Relaxed structures from a DFT study of one Sb atom on free-standing monolayer h-BN with a single N vacancy

They can include metastable forms and reference structures, such as a clean host or a free molecule. Learned potentials proposed many of the starting structures, and made any amorphous part.

A slab (B36N35Sb), relaxed in r2SCAN+rVV10:
72
Lattice="14.9964 0 0 -7.4982 12.9873 0 0 0 14" pbc="T T F"
B 6.231 0.712 5.817
B 8.729 0.712 5.808
N 6.231 2.154 5.791
N 8.73 2.154 5.787
B 4.982 2.876 5.838
B 7.48 2.876 5.769
B 9.979 2.877 5.836
N 4.981 4.319 5.788
N 7.48 4.319 5.759
N 9.98 4.32 5.798
B 3.732 5.041 5.809
B 6.231 5.041 5.769
B 8.73 5.041 5.776
B 11.229 5.042 5.826
N -1.266 6.481 5.845
N 1.231 6.481 5.829
N 3.731 6.484 5.785
N 6.231 6.484 5.79
N 8.731 6.484 5.802
N 11.23 6.484 5.815
B -2.517 7.206 5.834
B -0.018 7.205 5.831
B 2.482 7.205 5.806
B 4.981 7.204 5.808
B 7.481 7.204 5.844
B 9.98 7.204 5.834
N -0.018 8.648 5.816
N 2.484 8.651 5.822
B -1.268 9.37 5.841
B 1.233 9.37 5.822
N -1.271 10.813 5.844
N 1.235 10.813 5.826
B -0.018 11.534 5.815
N -0.018 12.977 5.792
N 2.483 4.322 5.885
N 12.478 4.322 5.894
B -1.266 5.038 5.914
B 1.231 5.038 5.906
N 4.98 8.646 5.882
N 9.982 8.645 5.913
N -2.519 8.651 5.856
B -3.769 9.372 5.934
B 3.734 9.372 5.898
B -2.52 11.535 5.925
B 2.485 11.535 5.897
N -2.514 12.977 5.9
N 2.479 12.977 5.877
B 3.747 0.714 6.044
B 11.215 0.714 6.023
N 3.737 2.158 5.968
N 11.224 2.158 5.958
B 2.491 2.888 6.035
B 12.47 2.888 6.03
N -0.018 4.31 6.006
N 7.481 8.642 5.974
B 6.225 9.356 6.034
N -3.774 10.817 6.03
N 3.739 10.817 5.994
B 8.736 9.355 6.051
B -0.018 2.883 6.248
B 4.975 11.531 6.241
N 2.52 0.001 6.335
N 12.441 0 6.309
N 1.26 2.183 6.323
N 13.702 2.182 6.313
N 6.219 10.775 6.321
N 8.74 10.775 6.337
B -5.011 11.531 6.269
B 13.551 0.813 6.743
B 1.407 0.815 6.759
B 7.477 11.331 6.758
Sb 7.471 12.982 8.241

A slab (B36N35Sb), relaxed in r2SCAN+rVV10:
72
Lattice="14.9964 0 0 -7.4982 12.9873 0 0 0 14" pbc="T T F"
Sb 7.481 12.972 5.756
B 1.409 0.813 7.241
B 13.552 0.813 7.24
B 7.481 11.329 7.249
N 2.52 0 7.673
N 12.44 0 7.671
N 1.26 2.183 7.669
N 13.701 2.184 7.669
B -0.018 2.883 7.741
N 6.22 10.774 7.68
N 8.741 10.774 7.681
B -5.011 11.531 7.748
B 4.975 11.531 7.746
B 3.747 0.714 7.957
B 11.214 0.714 7.956
N 3.737 2.158 8.026
N 11.224 2.158 8.026
B 2.491 2.889 7.958
B 12.47 2.889 7.959
N -0.018 4.311 7.988
N 7.48 8.643 8.044
B 6.225 9.356 7.972
B 8.736 9.356 7.974
N -3.775 10.817 7.994
N 3.739 10.817 7.99
N 2.483 4.322 8.107
N 12.478 4.322 8.109
B -1.266 5.038 8.09
B 1.231 5.038 8.089
N 4.979 8.646 8.116
N 9.981 8.646 8.12
B -3.769 9.373 8.097
B 3.733 9.372 8.093
B -2.52 11.535 8.087
B 2.484 11.535 8.084
N -2.514 12.977 8.102
N 2.478 12.977 8.1
B 6.232 0.712 8.176
B 8.729 0.712 8.175
N 6.231 2.155 8.201
N 8.73 2.155 8.201
B 4.982 2.877 8.156
B 7.48 2.876 8.225
B 9.979 2.877 8.157
N 4.981 4.319 8.208
N 7.48 4.319 8.244
N 9.98 4.319 8.211
B 3.732 5.042 8.186
B 6.23 5.041 8.234
B 8.73 5.041 8.235
B 11.229 5.042 8.189
N -1.266 6.481 8.172
N 1.231 6.481 8.17
N 3.73 6.484 8.211
N 6.23 6.484 8.218
N 8.73 6.484 8.22
N 11.23 6.484 8.215
B -2.517 7.205 8.193
B -0.018 7.204 8.178
B 2.481 7.205 8.189
B 4.98 7.205 8.193
B 7.48 7.205 8.173
B 9.98 7.205 8.196
N -0.018 8.648 8.193
N -2.519 8.651 8.174
N 2.483 8.651 8.17
B -1.268 9.37 8.176
B 1.232 9.37 8.175
N -1.271 10.813 8.165
N 1.235 10.813 8.163
B -0.018 11.534 8.179
N -0.018 12.977 8.196
